Relaxed crystal structures

CaY3 (P-6m2), relaxed in r2SCAN:
{"group": "P-6m2", "cell": {"a": 3.678, "c": 12.051}, "sites": [["Ca", "1a", 0, 0, 0], ["Y", "1b", 0, 0, 0.5], ["Y", "2h", "1/3", "2/3", 0.2625]]}

CaY3 (P63/mmc), relaxed in r2SCAN:
{"group": "P6_3/mmc", "cell": {"a": 7.379, "c": 5.938}, "sites": [["Ca", "2c", "1/3", "2/3", 0.25], ["Y", "6h", 0.8353, 0.6706, 0.25]]}
